Relaxed structures: Fm-3m Pt(100) on Fd-3m MgIn2S4(100)

8 cells of Pt(100) on 1 of MgIn2S4(100), with [010] along [011]; the film is strained by −3.3% and −3.3% in the plane and +4.7% along its normal. The learned potential PET-MAD placed the film on the substrate, for up to three pairs of terminations. DFT then relaxed up to 6 Å on each side of the interface, with the rest of the substrate held and the rest of the film rigid, and the same atoms of each slab alone.

The interface (In14Mg7Pt48S28), relaxed in r2SCAN+rVV10:
97
Lattice="7.6116 0 0 0 7.6116 0 0 0 44.8" pbc="T T F"
S 5.643 0.516 6.976
S 2.024 3.241 7.424
In 3.841 1.773 7.748
Mg 6.57 0.063 9.114
In 1.961 3.844 9.865
S 3.935 5.583 9.867
S 7.596 5.63 10.121
S 7.507 2.088 10.228
S 3.897 1.944 10.283
In 5.653 3.881 10.481
Mg 3.842 7.392 11.522
S 1.859 3.844 12.61
In 0.074 1.936 12.812
In 0.106 5.737 12.805
S 1.84 0.024 12.892
S 5.882 7.595 12.887
S 5.902 3.853 12.956
Mg 3.806 3.806 14.163
S 0 1.8 15.436
S 0 5.811 15.436
In 1.903 0 15.508
In 5.709 0 15.508
S 3.806 1.8 15.581
S 3.806 5.811 15.581
Mg 0 3.806 16.854
S 2.006 0 18.127
S 5.606 0 18.127
In 3.806 1.903 18.2
In 3.806 5.709 18.2
S 2.006 3.806 18.272
S 5.606 3.806 18.272
Mg 0 0 19.545
S 3.809 2.024 20.812
S 3.792 5.607 20.829
S 7.564 2.025 20.936
In 1.886 3.796 20.916
In 5.676 3.835 20.902
S 7.598 5.594 20.96
Mg 4.035 0.024 22.194
S 1.813 0.002 23.35
In 7.478 1.881 23.508
S 1.739 3.708 23.551
S 5.712 3.827 23.578
In 7.538 5.679 23.569
S 5.866 7.591 23.829
Mg 3.671 4.113 25.161
In 2.571 7.529 25.645
S 0.365 5.464 26.24
S 4.615 1.831 26.267
Pt 2.558 5.443 27.215
Pt 2.514 1.797 27.498
Pt 0.611 3.6 27.549
Pt 0.619 7.433 27.506
Pt 6.418 1.716 27.628
Pt 4.434 7.431 27.578
Pt 4.456 3.673 27.66
Pt 6.245 5.554 27.657
Pt 0.655 1.729 29.534
Pt 4.373 5.563 29.57
Pt 4.398 1.73 29.689
Pt 6.345 3.65 29.726
Pt 2.504 3.664 29.67
Pt 0.649 5.556 29.658
Pt 2.509 7.436 29.672
Pt 6.336 7.443 29.715
Pt 2.51 1.747 31.712
Pt 6.329 1.739 31.693
Pt 0.62 3.639 31.702
Pt 4.419 3.643 31.697
Pt 2.525 5.548 31.708
Pt 6.316 5.552 31.708
Pt 0.626 7.46 31.705
Pt 4.413 7.453 31.71
Pt 0.614 1.742 33.741
Pt 4.419 1.742 33.741
Pt 2.517 3.645 33.741
Pt 6.322 3.645 33.741
Pt 0.614 5.548 33.741
Pt 4.419 5.548 33.741
Pt 2.517 7.451 33.741
Pt 6.322 7.451 33.741
Pt 2.514 1.741 35.795
Pt 6.32 1.741 35.795
Pt 0.612 3.644 35.795
Pt 4.417 3.644 35.795
Pt 2.514 5.547 35.795
Pt 6.32 5.547 35.795
Pt 0.612 7.45 35.795
Pt 4.417 7.45 35.795
Pt 0.609 1.74 37.801
Pt 4.415 1.74 37.801
Pt 2.512 3.643 37.801
Pt 6.318 3.643 37.801
Pt 0.609 5.546 37.801
Pt 4.415 5.546 37.801
Pt 2.512 7.449 37.801
Pt 6.318 7.449 37.801

The strained slab of Fm-3m Pt(100) alone (Pt48), relaxed in r2SCAN+rVV10:
48
Lattice="7.6116 0 0 0 7.6116 0 0 0 24" pbc="T T F"
Pt 2.516 1.744 6.932
Pt 6.33 1.749 6.932
Pt 4.42 3.646 6.932
Pt 0.62 3.654 6.932
Pt 6.322 5.55 6.932
Pt 2.524 5.555 6.932
Pt 0.615 7.451 6.932
Pt 4.425 7.459 6.932
Pt 0.618 1.747 8.938
Pt 4.423 1.747 8.938
Pt 2.521 3.649 8.938
Pt 6.326 3.65 8.938
Pt 0.618 5.552 8.938
Pt 4.423 5.552 8.938
Pt 2.521 7.455 8.938
Pt 6.326 7.455 8.938
Pt 2.522 1.746 10.982
Pt 6.328 1.747 10.982
Pt 0.619 3.65 10.982
Pt 4.424 3.649 10.982
Pt 2.522 5.553 10.982
Pt 6.327 5.552 10.982
Pt 0.619 7.455 10.982
Pt 4.425 7.456 10.982
Pt 0.619 1.746 13.021
Pt 4.425 1.746 13.021
Pt 2.522 3.649 13.021
Pt 6.328 3.649 13.021
Pt 0.619 5.552 13.021
Pt 4.425 5.552 13.021
Pt 2.522 7.455 13.021
Pt 6.328 7.455 13.021
Pt 2.52 1.745 15.074
Pt 6.326 1.745 15.074
Pt 0.617 3.648 15.074
Pt 4.423 3.648 15.074
Pt 2.52 5.551 15.074
Pt 6.326 5.551 15.074
Pt 0.617 7.454 15.074
Pt 4.423 7.454 15.074
Pt 0.615 1.744 17.081
Pt 4.421 1.744 17.081
Pt 2.518 3.647 17.081
Pt 6.324 3.647 17.081
Pt 0.615 5.55 17.081
Pt 4.421 5.55 17.081
Pt 2.518 7.453 17.081
Pt 6.324 7.453 17.081
